Relaxed surfaces of BaOs2P2 (I4/mmm)

Miller indices refer to the conventional cell with roughly a = 4.0 Å, c = 12.0 Å. A slab's termination, or an adsorbate's site, needn't be the most stable one. Unless it was free, the lattice is the bulk crystal's, which may come from another functional.

A (001) slab (6 Ba, 12 Os and 12 P atoms), relaxed in r2SCAN:
30
Lattice="5.7309 0 0 0 5.7309 0 0 0 34.2138" pbc="T T F"
Ba 0 0 8.265
P 2.865 0 9.777
P 0 2.865 9.777
Os 1.441 1.442 10.967
Os 4.289 1.442 10.967
Os 1.441 4.289 10.967
Os 4.289 4.289 10.967
P 0 0 12.108
P 2.865 2.865 12.107
Ba 2.865 0 14.037
Ba 0 2.865 14.028
P 0 0 15.953
P 2.865 2.865 15.957
Os 1.43 1.433 17.107
Os 4.301 1.433 17.107
Os 1.43 4.298 17.107
Os 4.301 4.298 17.107
P 2.865 0 18.257
P 0 2.865 18.261
Ba 0 0 20.186
Ba 2.865 2.865 20.177
P 2.865 0 22.107
P 0 2.865 22.106
Os 1.441 1.424 23.247
Os 4.289 1.424 23.247
Os 1.441 4.307 23.247
Os 4.289 4.307 23.247
P 0 0 24.437
P 2.865 2.865 24.436
Ba 0 2.865 25.949

A (001) slab (3 Ba, 6 Os and 6 P atoms), relaxed in r2SCAN with the first 7 atoms held:
15
Lattice="4.0524 0 0 0 4.0524 0 0 0 32.2923" pbc="T T F"
Ba 0 0 12.116
P 2.026 2.026 14.038
Os 2.026 0 15.185
Os 0 2.026 15.185
P 0 0 16.333
Ba 2.026 2.026 18.254
P 0 0 20.176
P 0 0 7.999
Os 2.026 0 9.126
Os 0 2.026 9.126
P 2.026 2.026 10.263
Os 2.026 0 21.317
Os 0 2.026 21.317
P 2.026 2.026 22.494
Ba 0 0 24.062
